Relaxed surfaces of CaFe2O4 (R-3m)

Miller indices refer to the conventional cell with roughly a = 3.5 Å, c = 25.8 Å. A slab's termination, or an adsorbate's site, needn't be the most stable one. Unless it was free, the lattice is the bulk crystal's, which may come from another functional.

A (0001) slab (4 Ca, 8 Fe and 16 O atoms), relaxed in r2SCAN:
28
Lattice="3.399 0 0 0 5.9202 0 0 0 30.3645" pbc="T T F"
O 0 0.055 7.472
O 1.699 3.016 7.472
Fe 1.699 1.088 7.883
Fe 0 4.048 7.883
O 1.699 1.082 9.675
O 0 4.042 9.675
Ca 0 0.094 10.892
Ca 1.699 3.054 10.892
O 0 2.063 12.116
O 1.699 5.024 12.116
Fe 0 2.061 13.908
Fe 1.699 5.022 13.908
O 0 0.13 14.272
O 1.699 3.09 14.272
O 0 2.063 16.092
O 1.699 5.023 16.092
Fe 0 0.132 16.456
Fe 1.699 3.092 16.456
O 0 0.13 18.248
O 1.699 3.09 18.248
Ca 0 2.099 19.472
Ca 1.699 5.059 19.472
O 1.699 1.111 20.69
O 0 4.071 20.69
Fe 1.699 1.105 22.481
Fe 0 4.065 22.481
O 0 2.137 22.893
O 1.699 5.098 22.893

A (10-11) slab (8 Ca, 16 Fe and 32 O atoms), relaxed in r2SCAN:
56
Lattice="6.8266 0 0 1.7386 8.6405 0 0 0 25.4701" pbc="T T F"
O 3.43 7.128 7.374
O 6.843 7.128 7.374
Fe 3.426 5.5 8.046
Fe 6.839 5.5 8.046
O 3.425 3.551 8.168
O 6.839 3.551 8.168
Ca 1.73 8.409 8.229
Ca 5.143 8.409 8.229
O 1.703 1.225 8.944
O 5.117 1.225 8.944
Fe 1.701 3.039 8.931
Fe 5.115 3.039 8.931
O 1.693 5.468 8.917
O 5.107 5.468 8.917
O 1.758 7.74 10.437
O 5.171 7.74 10.437
Fe 1.762 5.969 10.779
Fe 5.175 5.969 10.779
O 1.753 3.603 10.88
O 5.166 3.603 10.88
Ca 1.725 0.438 11.222
Ca 5.138 0.438 11.222
O 3.435 5.621 11.679
O 6.849 5.621 11.679
Fe 3.435 3.43 11.849
Fe 6.848 3.43 11.849
O 3.434 1.664 12.159
O 6.847 1.664 12.159
O 3.468 7.998 13.311
O 6.881 7.998 13.311
Fe 3.466 6.232 13.621
Fe 6.88 6.232 13.621
O 3.466 4.041 13.791
O 6.879 4.041 13.791
Ca 3.438 0.583 14.248
Ca 6.851 0.583 14.248
O 1.736 6.06 14.59
O 5.149 6.06 14.59
Fe 1.726 3.693 14.691
Fe 5.139 3.693 14.691
O 1.731 1.923 15.033
O 5.144 1.923 15.033
Fe 1.787 6.623 16.539
Fe 5.2 6.623 16.539
O 1.785 8.437 16.526
O 5.198 8.437 16.526
O 1.795 4.194 16.553
O 5.208 4.194 16.553
Ca 1.758 1.253 17.241
Ca 5.171 1.253 17.241
O 3.476 6.111 17.302
O 6.889 6.111 17.302
Fe 3.475 4.162 17.424
Fe 6.889 4.162 17.424
O 3.472 2.534 18.096
O 6.885 2.534 18.096

A (11-20) slab (8 Ca, 16 Fe and 32 O atoms), relaxed in r2SCAN:
56
Lattice="5.9202 0 0 2.0048 8.5827 0 0 0 26.9164" pbc="T T F"
Ca 2.964 0 7.435
O 4.838 1.354 7.389
O 3.096 7.227 7.389
O 2.919 3.522 7.685
O 5.015 5.059 7.682
Fe 4.762 3.07 7.8
Fe 3.172 5.511 7.8
Ca 2.008 8.582 9.029
O 1.999 1.179 9.062
O 5.932 7.402 9.063
Fe 1.947 2.992 9.247
Fe 5.985 5.589 9.246
O 5.982 3.32 9.366
O 1.949 5.262 9.365
O 4.943 1.175 10.85
Ca 2.962 0 10.855
O 3.008 3.341 10.937
O 4.92 5.241 10.936
O 2.986 7.408 10.851
Fe 4.921 2.967 10.982
Fe 3.008 5.616 10.982
Ca 0.001 0 12.585
O 1.979 1.206 12.595
Fe 1.972 2.999 12.603
O 5.964 3.364 12.629
O 1.963 5.218 12.628
Fe 5.954 5.583 12.602
O 5.947 7.376 12.596
Ca 2.959 0 14.331
O 4.938 1.207 14.321
Fe 4.931 3 14.315
O 3.002 3.364 14.288
O 4.922 5.218 14.287
Fe 2.993 5.584 14.314
O 2.986 7.376 14.321
Fe 1.957 2.967 15.934
Fe 5.965 5.616 15.934
O 5.965 3.342 15.98
O 1.957 5.242 15.979
Ca 5.918 0 16.061
O 1.979 1.175 16.066
O 5.942 7.408 16.067
O 3.016 3.321 17.552
O 4.903 5.263 17.551
Fe 4.9 2.994 17.67
Fe 3.018 5.59 17.669
Ca 2.957 0.001 17.887
O 4.953 1.18 17.854
O 2.966 7.404 17.854
Fe 1.792 3.072 19.117
Fe 6.123 5.513 19.117
O 5.87 3.524 19.234
O 2.045 5.061 19.231
Ca 5.916 0 19.482
O 1.869 1.356 19.527
O 6.047 7.228 19.528

A (10-14) slab (4 Ca, 8 Fe and 16 O atoms), relaxed in r2SCAN:
28
Lattice="3.399 0 0 0 9.4336 0 0 0 25.9718" pbc="T T F"
O 0 8.716 8.165
O 1.699 3.182 8.507
Fe 1.699 8.099 8.683
Ca 0 4.739 8.864
O 1.699 6.315 9.134
Fe 1.699 1.712 9.457
O 1.699 9.285 10.315
O 0 1.906 10.483
O 0 4.65 11.145
Fe 0 9.296 11.351
Ca 1.699 6.167 11.559
Fe 0 3.063 12.003
O 0 7.647 12.063
O 0 0.966 12.957
O 1.699 3.115 13.015
O 1.699 5.867 13.909
Fe 1.699 1.018 13.969
Ca 0 7.347 14.413
Fe 1.699 4.219 14.621
O 1.699 8.865 14.827
O 1.699 2.175 15.489
O 0 4.23 15.656
Fe 0 2.369 16.514
O 0 7.199 16.838
Ca 1.699 8.775 17.108
Fe 0 5.416 17.289
O 0 0.899 17.465
O 1.699 4.798 17.807
